Relaxed point defects in AsV3Ag4Hg4O16 (Cmc21)

Each is one defect in a periodic cell, named by the atoms that it adds and removes. Nearby atoms may have rearranged, and its site needn't be the most stable one. Unless it was free, the lattice is the bulk crystal's, which may come from another functional.

As in place of one Hg atom (Ag16As5Hg15O64V12, charge +1), loosely relaxed in r2SCAN:
112
Lattice="0 -10.8988 0 7.1633 -5.4494 10.1892 -7.1633 -5.4494 10.1892" pbc="T T T"
O 0.014 -5.294 1.38
O -0.036 -10.754 1.508
V 0.087 -6.971 1.785
As -0.029 -1.517 1.828
Ag -0.102 -9.543 3.541
O 0.052 -7.231 3.526
O 0.018 -1.875 3.504
Ag -0.007 -4.238 3.613
O 2.111 -10.418 3.856
O 2.199 -4.942 3.949
O -2.19 -10.521 4.021
O -2.157 -5.047 4.019
Hg -1.824 -12.306 5.12
Hg 1.799 -12.21 5.068
Hg -1.764 -6.861 5.137
Hg 1.755 -6.786 5.14
O 1.405 -14.025 6.213
O -1.46 -14.072 6.272
O -1.508 -8.687 6.285
O 1.346 -8.663 6.302
O -0.058 -11.057 6.531
O 0.039 -5.562 6.51
Ag -3.588 -4.027 6.479
O 3.655 -11.78 6.594
Ag 3.572 -3.995 6.639
Ag 3.59 -9.422 6.683
O -3.582 -6.37 6.75
O 3.524 -6.361 6.673
O -3.703 -12.039 6.833
Ag -3.645 -9.601 6.789
As -0.071 -9.398 6.897
V 0.011 -3.882 6.884
V 3.587 -12.051 8.343
V 3.629 -6.616 8.407
V -3.78 -12.211 8.535
V -3.51 -6.592 8.462
O 0.043 -14.495 8.604
O -0.108 -9.129 8.598
Ag -0.05 -12.163 8.689
Ag 0.157 -6.753 8.662
O 3.569 -13.709 8.764
O 3.64 -8.286 8.812
O 2.146 -11.288 8.931
O -3.624 -8.26 8.882
O -2.021 -5.93 9.021
O 5.079 -5.869 8.976
O -5.128 -11.321 9.064
O 4.969 -11.313 9.057
O 2.238 -5.887 9.135
O -3.947 -13.936 9.154
O -2.346 -11.535 9.16
O -4.822 -5.67 9.2
Hg -1.615 -15.098 10.248
Hg 5.507 -15.033 10.176
As -5.128 -14.888 10.19
Hg 1.871 -14.923 10.187
Hg -1.847 -9.578 10.161
Hg 1.815 -9.591 10.189
Hg -5.472 -9.501 10.248
Hg 5.406 -9.486 10.189
O 5.874 -13.224 11.282
O 1.468 -13.092 11.296
O -1.435 -7.693 11.283
O -5.771 -7.622 11.315
O -1.392 -13.261 11.372
O -5.616 -13.089 11.376
O 1.404 -7.834 11.351
O 5.719 -7.679 11.382
O -3.836 -15.29 11.493
O -0.08 -10.813 11.548
O 0.075 -16.251 11.579
Ag -3.564 -6.885 11.705
O 3.616 -15.447 11.803
Ag 3.739 -12.362 11.789
Ag -3.472 -12.221 11.825
O 3.65 -10.017 11.772
O -3.589 -9.886 11.75
Ag 3.509 -6.887 11.794
As 0.019 -12.465 11.949
V -0.008 -7.028 11.962
V -3.713 -15.082 13.336
V 3.576 -15.203 13.525
V 3.604 -9.76 13.497
V -3.561 -9.65 13.494
O 0.027 -12.737 13.637
O -0.091 -18.18 13.698
Ag 0.048 -9.63 13.714
O -2.275 -15.861 13.813
Ag -0.053 -15.12 13.79
O -3.686 -13.47 13.879
O 3.623 -13.529 13.913
O 3.558 -8.094 13.917
O -3.542 -7.978 13.929
O 2.169 -10.528 14.09
O -2.141 -10.432 14.102
O 2.125 -15.917 14.159
Hg -1.805 -17.655 15.223
Hg 1.724 -17.718 15.263
Hg 1.83 -12.308 15.264
Hg -1.783 -12.181 15.285
O 1.432 -19.584 16.313
O -1.418 -14.038 16.3
O -1.398 -19.559 16.421
O 1.449 -14.112 16.396
O -0.077 -16.457 16.661
O 0.049 -11.054 16.686
V -0.023 -14.774 17.026
As 0.023 -9.381 17.014
O 0.136 -19.974 18.696
O -0.031 -14.45 18.74
Ag -0.119 -17.646 18.793
Ag 0.186 -12.106 18.899
